Relaxed structures: amorphous Ta51Al36La13 oxide

A learned potential made each cell by melting and quenching, and DFT then relaxed it at 0 K.

A cell of the glass, with its volume free (Al12La5O68Ta17), relaxed in r2SCAN+rVV10:
102
Lattice="11.0294 0 0 0 11.0294 0 0 0 11.0294" pbc="T T T"
O 6.92 1.971 0.016
O 3.616 4.803 0.146
O 8.793 10.847 0.187
O 6.25 5.128 0.304
O 1.94 8.936 0.307
Ta 0.722 7.488 0.45
O 8.429 7.537 0.448
O 9.572 2.651 0.92
La 0.484 10.896 0.874
O 0.596 4.043 0.967
Ta 4.885 6.054 1.017
Ta 8.215 1.378 1.121
O 8.928 5.222 1.219
O 6.389 9.4 1.32
Al 2.309 4.669 1.428
Al 3.51 1.853 1.493
O 1.726 6.348 1.491
O 2.725 0.343 1.859
O 10.544 7.989 1.917
Al 10.116 4.101 1.999
Al 9.195 6.801 2.007
O 5.023 2.415 2.154
O 2.612 3.139 2.398
O 9.832 0.42 2.528
O 5.932 6.988 2.453
O 3.899 5.25 2.554
O 7.649 1.644 2.933
O 3.933 8.846 2.922
O 10.492 5.641 2.962
Ta 5.846 9.008 3.112
O 6.271 4.631 3.377
O 1.173 9.889 3.384
O 10.057 3.169 3.515
Ta 4.683 3.651 3.494
O 8.322 7.264 3.455
O 5.115 10.861 3.525
Ta 2.94 10.399 3.59
O 7.43 10.039 3.847
Al 9.356 1.579 3.862
La 9.925 9.414 3.892
Ta 6.826 6.247 4.272
O 2.919 1.101 4.441
Ta 6.566 0.715 4.535
La 1.237 2.671 4.52
O 5.947 7.912 4.75
O 5.501 2.315 4.763
Ta 10.149 5.538 4.791
O 10.597 0.877 5.049
O 8.331 5.096 4.979
O 3.547 4.033 5.116
O 8.277 1.338 5.336
O 10.439 7.35 5.254
O 0.484 4.591 5.497
O 3.383 9.855 5.551
O 5.881 5.48 5.874
O 3.69 6.889 6.073
O 6.053 0.112 6.209
O 9.648 9.632 6.263
La 3.98 1.423 6.583
O 7.988 7.143 6.603
Ta 4.014 5.048 6.731
Ta 4.071 8.572 6.736
Ta 9.549 0.611 6.786
O 1.76 2.41 6.783
Ta 9.737 7.893 7.064
O 5.749 8.928 7.45
O 9.979 2.426 7.546
O 2.323 5.342 7.594
O 10.071 5.537 7.587
O 4.412 3.44 7.7
O 7.568 4.108 7.715
Ta 6.961 5.874 7.656
O 0.092 0.217 7.831
O 0.445 7.569 7.768
O 8.107 0.146 7.859
Al 6.459 10.506 8.018
Al 9.304 3.974 8.082
O 5.161 5.827 8.266
O 3.103 8.714 8.294
Ta 0.958 1.818 8.361
O 5.278 0.7 8.622
Ta 0.849 5.877 8.609
O 2.561 0.852 8.695
O 9.029 8.579 8.662
O 0.716 3.855 9.094
O 7.743 6.262 9.296
Al 3.936 0.517 9.718
O 6.832 9.595 9.71
O 9.3 4.062 9.847
La 5.405 3.432 9.9
O 1.962 6.906 9.859
Al 3.091 8.408 10.042
O 0.381 1.646 10.292
O 10.616 6.307 10.299
Ta 8.66 9.082 10.423
O 4.087 9.971 10.403
Al 8.858 5.695 10.536
Al 10.789 3.296 10.594
O 10.566 9.12 10.638
O 3.834 1.867 10.817
O 4.599 7.612 10.871
Al 5.564 9.17 10.851

A cell of the glass, with its volume free (Al12La4O69Ta18), relaxed in r2SCAN+rVV10:
103
Lattice="10.9169 0 0 0 10.9169 0 0 0 10.9169" pbc="T T T"
O 3.216 2.281 0.188
Ta 4.515 3.704 0.188
O 8.569 4.453 0.421
O 5.898 0.328 0.477
Al 4.748 6.687 0.498
O 6.088 3.038 0.841
O 8.109 9.236 0.843
O 8.24 1.748 0.937
Al 5.07 9.72 0.858
Al 1.439 2.83 1.11
O 1.337 0.997 1.168
O 3.37 10.148 1.187
O 6.341 6.77 1.284
Al 0.037 10.752 1.325
O 4.115 5.052 1.419
O 0.675 5.849 1.445
O 0.831 9.221 1.497
O 3.42 7.441 1.63
O 10.631 2.976 1.707
Ta 8.884 3.462 1.924
O 9.236 7.269 1.975
Ta 7.416 7.901 2.275
Ta 2.426 8.845 2.4
O 5.955 9.325 2.352
O 2.366 3.272 2.535
O 10.01 0.21 2.724
La 7.5 0.272 2.771
Ta 10.511 6.321 2.947
O 9.244 4.897 3.116
La 2.967 5.54 3.441
O 1.402 7.394 3.444
O 7.618 2.811 3.452
Al 3.302 2.481 3.765
O 4.871 3.305 3.835
O 7.097 6.813 3.831
O 8.147 9.131 3.78
O 3.661 0.802 3.867
O 3.553 9.095 3.966
O 1.146 9.803 4.095
O 0.606 5.001 4.239
Ta 10.619 0.113 4.514
O 10.118 7.411 4.596
O 8.78 0.695 4.843
O 6.176 0.727 4.886
O 0.542 1.743 4.946
Ta 6.395 3.106 4.914
Ta 4.552 10.414 4.912
O 2.594 3.4 5.136
O 4.487 6.412 5.093
Al 8.789 8.551 5.343
Ta 0.887 8.151 5.405
Ta 0.484 3.609 5.484
Ta 6.25 6.94 5.495
O 5.64 8.824 5.539
O 6.559 4.851 5.554
O 10.207 9.594 5.722
O 2.169 6.85 5.851
O 9.734 3.586 6.208
O 8.206 7.168 6.412
Ta 7.759 0.494 6.495
O 4.829 2.765 6.537
O 3.818 0.002 6.556
O 7.413 2.578 6.56
O 7.854 9.588 6.614
Al 3.118 3.639 6.804
Al 3.695 6.684 6.805
O 1.507 9.263 6.836
O 1.276 3.906 7.2
O 10.891 7.252 7.177
O 3.778 5.076 7.42
O 5.644 6.844 7.376
O 9.231 1.015 7.496
Al 8.998 2.761 7.647
O 6.133 0.476 7.658
Ta 4.435 1.336 7.901
O 3.374 7.988 7.997
La 6.051 4.532 8.057
O 2.92 2.517 8.184
Ta 9.237 7.016 8.189
O 8.289 5.305 8.305
La 5.588 8.953 8.41
Ta 1.477 8.293 8.535
O 10.252 3.312 8.836
Al 1.107 3.046 8.884
O 7.88 8.103 9.066
O 7.878 2.931 9.205
O 10.307 8.549 9.157
O 3.981 0.146 9.353
O 5.332 2.493 9.398
O 1.231 1.349 9.452
O 7.691 0.039 9.565
O 1.695 6.778 9.642
Al 9.101 4.402 9.663
O 10.124 5.915 9.728
O 1.796 9.649 9.787
O 4.95 5.319 10.074
Ta 8.881 9.596 10.108
Ta 2.402 0.401 10.487
Ta 6.946 1.648 10.455
O 1.328 3.964 10.491
Al 0.754 5.688 10.604
O 5.034 8.372 10.615
O 10.145 10.771 10.739

A cell of the glass, with its volume free (Al12La5O68Ta17), relaxed in r2SCAN+rVV10:
102
Lattice="11.1821 0 0 0 11.1821 0 0 0 11.1821" pbc="T T T"
Al 6.843 6.429 0.009
O 5.643 2.559 0.06
O 10.491 3.767 0.149
O 7.941 4.949 0.143
O 1.321 5.649 0.121
Ta 1.871 8.875 0.181
O 1.841 10.727 0.172
Al 3.938 2.139 0.313
Ta 1.203 3.71 0.414
O 11.018 8.952 0.367
O 3.17 3.702 0.5
O 8.196 2.61 0.586
O 10.048 0.636 0.687
O 8.404 9.711 0.813
O 5.682 5.419 0.878
Ta 6.652 3.716 1.239
O 7.774 7.031 1.539
Al 7.186 8.712 1.536
O 5.752 9.977 1.492
Al 8.908 1.453 1.703
O 2.08 8.146 1.884
O 3.529 1.734 1.986
O 10.275 6.209 1.977
O 4.818 7.546 2.109
O 1.292 3.51 2.337
O 7.417 0.881 2.409
O 5.284 3.684 2.533
Al 4.953 5.804 2.499
Al 3.395 3.515 2.555
O 3.316 5.266 2.738
Al 8.723 6.028 2.684
O 3.179 10.409 2.767
O 7.812 4.456 2.889
La 1.162 6.124 3.017
O 9.738 1.962 3.152
Ta 3.72 8.592 3.171
O 7.461 9.153 3.277
Ta 6.394 10.806 3.304
O 1.316 1.209 3.694
Ta 3.169 0.825 3.754
O 5.996 6.099 3.929
Ta 0.018 2.56 4.041
O 5.143 0.949 4.087
O 10.873 4.416 4.155
O 3.352 2.892 4.324
O 2.786 7.515 4.325
O 5.082 9.293 4.304
O 8.795 6.272 4.5
Ta 7.152 4.881 4.835
O 7.068 11.037 5.09
O 6.139 3.326 5.159
O 0.514 6.596 5.249
Al 10.269 5.463 5.459
La 6.952 8.365 5.485
O 2.952 11.103 5.466
Al 6.268 1.458 5.612
O 3.451 5.402 5.802
O 10.952 2.199 5.876
Al 2.178 6.763 5.963
Ta 3.978 3.619 6.094
O 8.625 4.287 6.058
O 6.601 6.022 6.382
O 0.378 9.998 6.564
O 4.87 1.771 6.718
O 2.812 8.302 6.665
O 7.635 1.656 6.838
Ta 2.189 10.009 6.798
O 2.348 3.203 6.873
O 10.977 4.697 6.894
O 8.139 9.511 7.224
La 9.905 0.166 7.434
Al 8.411 3.124 7.372
O 1.721 6.222 7.646
Ta 0.597 3.268 7.675
O 5.024 4.28 7.659
O 6.071 8.062 7.938
O 0.971 1.366 8.094
Ta 5.588 6.118 8.089
O 9.884 2.712 8.412
O 2.709 10.484 8.532
La 5.776 1.584 8.857
O 7.5 3.281 8.927
Ta 7.429 9.21 8.941
O 3.984 6.273 9.213
O 1.35 4.144 9.284
O 9.555 5.279 9.297
Ta 2.144 6.012 9.364
O 6.731 5.956 9.448
O 8.499 10.905 9.412
O 11.164 10.712 9.478
O 5.951 10.382 9.633
Ta 1.714 0.546 9.688
O 8.904 8.354 9.718
O 1.37 7.701 9.865
O 3.61 1.28 10.014
Ta 8.995 3.76 10.114
O 1.203 2.002 10.812
O 6.469 8.171 10.927
O 3.679 8.858 10.884
Ta 9.756 10.292 10.872
La 10.24 6.779 10.956
Al 5.262 9.483 11.01

A cell of the glass, with its volume free (Al12La4O69Ta18), relaxed in r2SCAN+rVV10:
103
Lattice="11.1779 0 0 0 11.1779 0 0 0 11.1779" pbc="T T T"
Al 3.853 7.706 0.087
Ta 3.202 2.106 0.302
La 6.649 2.163 0.514
O 0.597 10.046 0.615
O 5.782 4.445 0.733
O 7.91 6.062 0.687
O 10.095 4.246 0.772
Al 9.624 5.949 0.907
O 2.265 6.931 0.867
O 8.998 9.01 0.942
O 4.569 0.89 1.025
O 6.05 9.622 0.962
O 8.134 0.312 1.064
Ta 10.184 10.803 1.078
O 10.604 1.435 1.295
Al 4.345 10.185 1.33
O 4.081 8.286 1.88
O 3.365 3.308 1.992
Al 4.786 4.36 2.133
O 8.096 2.963 2.217
Ta 10.028 3.012 2.207
La 6.352 7.318 2.334
O 9.869 6.692 2.47
O 4.471 5.938 2.654
Al 9.463 8.453 2.679
O 0.62 3.419 2.767
O 10.19 10.148 2.937
O 3.901 10.545 3.012
Ta 2.916 7.143 3.061
O 5.848 3.552 3.24
O 7.85 8.705 3.249
O 1.221 7.956 3.308
Al 7.573 4.039 3.632
O 2.224 5.387 3.603
Ta 2.184 3.497 3.72
O 2.352 1.493 3.801
O 9.492 4.199 3.786
O 7.63 5.821 3.846
O 10.008 1.624 4.002
Al 9.405 6.042 4.114
O 9.768 7.909 4.529
Ta 3.63 0.317 4.56
O 3.695 7.667 4.66
Al 0.32 8.241 4.741
O 5.283 1.123 4.794
Al 5.572 2.846 4.84
Ta 10.196 11.147 4.867
O 3.865 3.456 5.042
O 6.168 8.695 5.032
Al 7.947 8.767 5.022
O 0.499 9.955 5.157
O 7.271 3.248 5.264
O 8.584 10.415 5.281
O 1.27 3.421 5.488
O 10.238 5.566 5.699
O 3.419 9.972 5.743
La 9.596 3.119 5.993
O 0.838 7.507 6.228
Ta 4.727 8.501 6.155
O 2.974 1.252 6.429
O 10.54 0.811 6.604
O 8.09 7.94 6.625
Ta 2.722 3.033 6.713
O 5.2 6.709 6.824
O 2.187 5.394 7.164
Ta 0.241 5.868 7.159
La 1.591 9.552 7.298
O 5.593 9.934 7.387
O 4.185 3.967 7.574
O 3.3 8.007 7.569
O 10.74 4.12 7.773
O 8.284 0.552 7.914
O 5.734 1.855 7.951
Ta 3.824 6.118 8.009
O 9.995 9.524 7.995
Ta 6.493 0.201 8.221
O 10.401 6.946 8.297
Ta 8.736 7.966 8.309
O 1.783 2.724 8.383
Ta 10.183 0.189 8.605
Al 5.366 3.428 8.845
O 0.848 10.999 8.998
O 5.216 5.307 9.125
O 7.829 6.492 9.187
O 10.358 2.036 9.372
O 0.917 5.341 9.441
O 7.657 9.168 9.396
Ta 0.498 3.39 9.513
O 1.326 8.605 9.64
O 6.935 3.684 9.773
O 3.216 6.747 9.762
O 6.506 0.22 10.109
O 4.36 2.739 10.189
O 9.529 10.819 10.335
Ta 6.647 5.584 10.463
Ta 1.197 6.939 10.477
Al 1.793 10.189 10.502
O 2.306 0.662 10.875
O 3.429 9.501 11.029
O 1.547 3.186 11.054
O 10.647 6.938 11.111
O 5.517 7.047 11.09
Ta 7.573 10.001 11.164

A cell of the glass, with its volume free (Al12La5O68Ta17), relaxed in r2SCAN+rVV10:
102
Lattice="11.054 0 0 0 11.054 0 0 0 11.054" pbc="T T T"
Al 5.862 5.6 0.171
La 7 2.644 0.295
O 9.312 4.125 0.37
O 4.792 6.95 0.367
Al 10.138 2.638 0.614
O 7.52 6.016 0.568
O 6.015 0.396 0.707
Ta 7.058 9.801 0.679
O 0.434 8.408 0.844
Ta 4.061 0.414 1.204
Al 4.038 3.283 1.22
O 2.802 4.539 1.158
O 5.485 4.336 1.274
O 2.717 1.845 1.365
O 5.952 8.84 1.838
O 8.23 10.556 2.024
O 10.665 1.716 2.05
O 0.546 6.205 2.06
Al 4.94 7.377 2.086
O 8.839 7.664 2.134
O 8.152 2.459 2.282
Al 1.31 1.982 2.414
O 4.967 2.153 2.371
Al 7.701 6.323 2.36
Ta 10.626 7.923 2.451
Ta 2.121 5.413 2.628
O 4.004 10.49 2.706
O 3.409 6.859 2.827
Ta 8.939 0.959 2.957
O 6.109 6.538 3.052
O 1.199 3.579 3.219
O 10.875 9.669 3.224
O 1.705 0.695 3.556
O 8.434 5.256 3.562
O 3.565 4.102 3.897
Al 4.961 2.957 3.955
O 7.629 0.861 4.346
O 10.794 7.32 4.297
La 5.689 10.498 4.331
O 10.166 0.731 4.491
O 1.747 5.766 4.621
Ta 0.764 10.611 4.593
O 6.065 4.105 4.708
O 7.507 8.778 4.999
La 4.326 6.014 5.144
O 1.923 9.057 5.106
O 4.973 1.688 5.186
Ta 1.653 3.781 5.177
Ta 7.689 4.955 5.221
O 4.854 8.377 5.41
O 2.431 2.137 5.56
Ta 0.828 7.455 5.804
O 0.005 3.598 5.969
O 6.533 6.303 6.128
O 3.753 10.69 6.07
O 8.398 3.45 6.25
O 9.098 5.85 6.263
O 0.545 0.201 6.428
La 8.756 0.966 6.372
Ta 6.663 8.228 6.484
O 2.645 4.569 6.649
Al 3.482 8.974 6.566
Ta 3.793 1.395 6.725
O 10.92 8.807 6.653
O 6.711 10.473 6.689
O 2.67 7.256 6.784
O 0.382 6.133 7.158
Ta 9.792 4.483 7.361
O 4.81 2.989 7.53
O 5.012 8.844 7.796
O 7.797 8.286 8.032
O 2.336 9.541 8.015
Ta 0.575 10.191 8.027
O 2.319 1.659 8.061
Ta 2 5.549 8.247
O 9.452 10.468 8.187
O 10.025 2.282 8.277
O 4.691 0.552 8.385
O 0.376 4.304 8.549
Ta 6.172 10.587 8.516
O 3.947 5.744 8.67
O 8.731 4.833 8.835
O 7.483 0.861 8.95
Ta 0.899 2.457 9.063
Ta 4.444 3.855 9.106
Al 9.137 8.699 9.117
O 10.952 8.838 9.231
Al 9.367 0.821 9.331
O 2.49 3.902 9.328
O 0.297 0.533 9.371
O 1.666 6.807 9.702
O 6.068 4.625 9.765
La 3.76 8.331 9.784
O 9.677 6.982 10.097
O 5.947 9.478 10.107
Al 0.244 7.584 10.387
Al 8.85 5.495 10.481
O 4.499 2.609 10.611
O 8.491 9.445 10.582
O 9.09 1.448 10.919
O 0.657 2.694 10.875
O 3.383 10.282 11.043
